Relaxed structures: F-43m CdTe(110) on R-3m NaInS2(10-14)

3 cells of CdTe(110) on 3 of NaInS2(10-14), with [1-1-2] along [20-2-1]; the film is strained by +1.0% and −1.1% in the plane and +0.3% along its normal. The learned potential PET-MAD placed the film on the substrate, for up to three pairs of terminations. DFT then relaxed up to 6 Å on each side of the interface, with the rest of the substrate held and the rest of the film rigid, and the same atoms of each slab alone.

The interface (30 Cd, 21 In, 21 Na, 42 S and 30 Te atoms), relaxed in r2SCAN+rVV10:
144
Lattice="0 7.9018 0 -11.4229 0 0 0 0 56" pbc="T T F"
S -9.515 6.941 7.567
S -5.707 6.941 7.567
S -1.899 6.941 7.567
Na -11.42 4.764 7.727
Na -7.612 4.764 7.727
Na -3.805 4.764 7.727
S -9.521 2.556 7.866
S -5.713 2.556 7.866
S -1.905 2.556 7.866
In -11.42 0.693 8.003
In -7.612 0.693 8.003
In -3.805 0.693 8.003
S -7.615 0.837 10.538
S -3.807 0.837 10.538
S 0 0.837 10.538
In -9.519 2.686 10.515
In -5.711 2.686 10.515
In -1.904 2.686 10.515
Na -9.519 6.601 10.476
Na -5.711 6.601 10.476
Na -1.904 6.601 10.476
S -7.615 4.488 10.607
S -3.808 4.488 10.607
S 0 4.488 10.607
S -9.519 2.686 13.174
S -5.711 2.686 13.174
S -1.904 2.686 13.174
Na -7.615 0.563 13.273
Na -3.808 0.563 13.273
Na 0 0.563 13.273
In -7.615 4.514 13.273
In -3.808 4.514 13.273
In 0 4.514 13.273
S -9.519 6.342 13.372
S -5.711 6.342 13.372
S -1.904 6.342 13.372
S -7.615 4.521 15.914
S -3.808 4.521 15.914
S 0 4.521 15.914
Na -9.519 2.398 16.013
Na -5.711 2.398 16.013
Na -1.904 2.398 16.013
In -9.519 6.348 16.013
In -5.711 6.348 16.013
In -1.904 6.348 16.013
S -7.615 0.275 16.112
S -3.808 0.275 16.112
S 0 0.275 16.112
S -9.519 6.355 18.654
S -5.711 6.355 18.654
S -1.904 6.355 18.654
In -7.615 0.281 18.753
In -3.808 0.281 18.753
In 0 0.281 18.753
Na -7.615 4.232 18.753
Na -3.808 4.232 18.753
Na 0 4.232 18.753
S -9.519 2.109 18.852
S -5.711 2.109 18.852
S -1.904 2.109 18.852
S -11.419 0.306 21.412
S -7.61 0.306 21.424
S -3.811 0.295 21.413
In -9.512 2.118 21.489
In -5.704 2.116 21.524
In -1.915 2.117 21.495
S -3.807 3.936 21.519
S -11.408 3.979 21.508
S -7.636 3.992 21.497
Na -9.528 6.111 21.531
Na -5.701 6.08 21.497
Na -1.914 6.085 21.544
In -7.606 4.04 24.034
S -9.485 2.227 24.096
S -1.906 2.191 24.124
In -0.054 4.022 24.052
In -3.791 4.068 24.129
S -5.712 2.206 24.185
Na -0.032 0.039 24.291
S -5.727 5.725 24.28
Na -3.843 7.884 24.285
Na -7.578 0.035 24.432
S -1.889 5.775 24.378
S -9.622 5.659 24.756
Te -11.095 1.117 27.307
Te -3.505 3.737 27.333
Cd -9.957 6.4 27.397
Te -7.176 6.686 27.443
Cd -2.305 1.331 28.027
Cd -6.132 4.212 28.003
Te -11.101 5.063 29.645
Cd -10.27 2.357 29.681
Cd -2.498 4.977 29.688
Te -7.424 2.502 29.765
Te -3.578 7.597 29.838
Cd -6.415 7.796 29.838
Te -11.15 1.106 32.056
Cd -2.56 1.089 32.056
Cd -6.368 3.723 32.056
Te -3.535 3.74 32.056
Cd -10.176 6.357 32.056
Te -7.343 6.374 32.056
Cd -10.176 2.406 34.37
Te -7.343 2.423 34.37
Cd -2.56 5.04 34.37
Te -11.15 5.057 34.37
Cd -6.368 7.674 34.37
Te -3.535 7.691 34.37
Te -11.15 1.106 36.684
Cd -2.56 1.089 36.684
Cd -6.368 3.723 36.684
Te -3.535 3.74 36.684
Cd -10.176 6.357 36.684
Te -7.343 6.374 36.684
Cd -10.176 2.406 38.999
Te -7.343 2.423 38.998
Cd -2.56 5.04 38.999
Te -11.15 5.057 38.998
Cd -6.368 7.674 38.999
Te -3.535 7.691 38.998
Te -11.15 1.106 41.313
Cd -2.56 1.089 41.313
Cd -6.368 3.723 41.313
Te -3.535 3.74 41.313
Cd -10.176 6.357 41.313
Te -7.343 6.374 41.313
Cd -10.176 2.406 43.627
Te -7.343 2.423 43.627
Cd -2.56 5.04 43.627
Te -11.15 5.057 43.627
Cd -6.368 7.674 43.627
Te -3.535 7.691 43.627
Te -11.184 1.066 45.894
Te -3.568 3.7 45.894
Te -7.376 6.334 45.894
Cd -2.604 1.04 46.02
Cd -6.412 3.674 46.02
Cd -10.22 6.308 46.02
Cd -6.081 0.147 47.644
Cd -9.889 2.781 47.644
Cd -2.274 5.415 47.644
Te -7.247 2.537 48.445
Te -11.055 5.171 48.445
Te -3.439 7.805 48.445

The strained slab of F-43m CdTe(110) alone (30 Cd and 30 Te atoms), relaxed in r2SCAN+rVV10:
60
Lattice="0 7.9018 0 -11.4229 0 0 0 0 34.56" pbc="T T F"
Te -11.056 1.227 6.676
Te -3.439 3.86 6.678
Te -7.249 6.493 6.678
Cd -2.275 1.47 7.479
Cd -6.082 4.103 7.479
Cd -9.892 6.737 7.479
Cd -10.221 2.363 9.102
Cd -2.605 4.997 9.102
Cd -6.413 7.63 9.102
Te -7.378 2.387 9.229
Te -11.185 5.022 9.229
Te -3.571 7.655 9.229
Te -11.152 1.111 11.495
Cd -2.562 1.094 11.495
Cd -6.369 3.728 11.495
Te -3.537 3.745 11.495
Cd -10.177 6.362 11.495
Te -7.344 6.379 11.495
Cd -10.177 2.411 13.809
Te -7.344 2.428 13.809
Cd -2.562 5.045 13.809
Te -11.152 5.062 13.809
Cd -6.369 7.679 13.809
Te -3.537 7.696 13.809
Te -11.152 1.111 16.123
Cd -2.562 1.094 16.123
Cd -6.369 3.728 16.123
Te -3.537 3.745 16.123
Cd -10.177 6.362 16.123
Te -7.344 6.379 16.123
Cd -10.177 2.411 18.437
Te -7.344 2.428 18.437
Cd -2.562 5.045 18.437
Te -11.152 5.062 18.437
Cd -6.369 7.679 18.437
Te -3.537 7.696 18.437
Te -11.152 1.111 20.751
Cd -2.562 1.094 20.751
Cd -6.369 3.728 20.751
Te -3.537 3.745 20.751
Cd -10.177 6.362 20.751
Te -7.344 6.379 20.751
Cd -10.177 2.411 23.065
Te -7.344 2.428 23.065
Cd -2.562 5.045 23.065
Te -11.152 5.062 23.065
Cd -6.369 7.679 23.065
Te -3.537 7.696 23.065
Te -11.185 1.071 25.333
Te -3.57 3.705 25.333
Te -7.378 6.339 25.333
Cd -2.606 1.045 25.459
Cd -6.413 3.679 25.459
Cd -10.221 6.313 25.459
Cd -6.083 0.152 27.083
Cd -9.891 2.786 27.083
Cd -2.275 5.42 27.083
Te -7.248 2.542 27.884
Te -11.056 5.176 27.884
Te -3.441 7.81 27.884
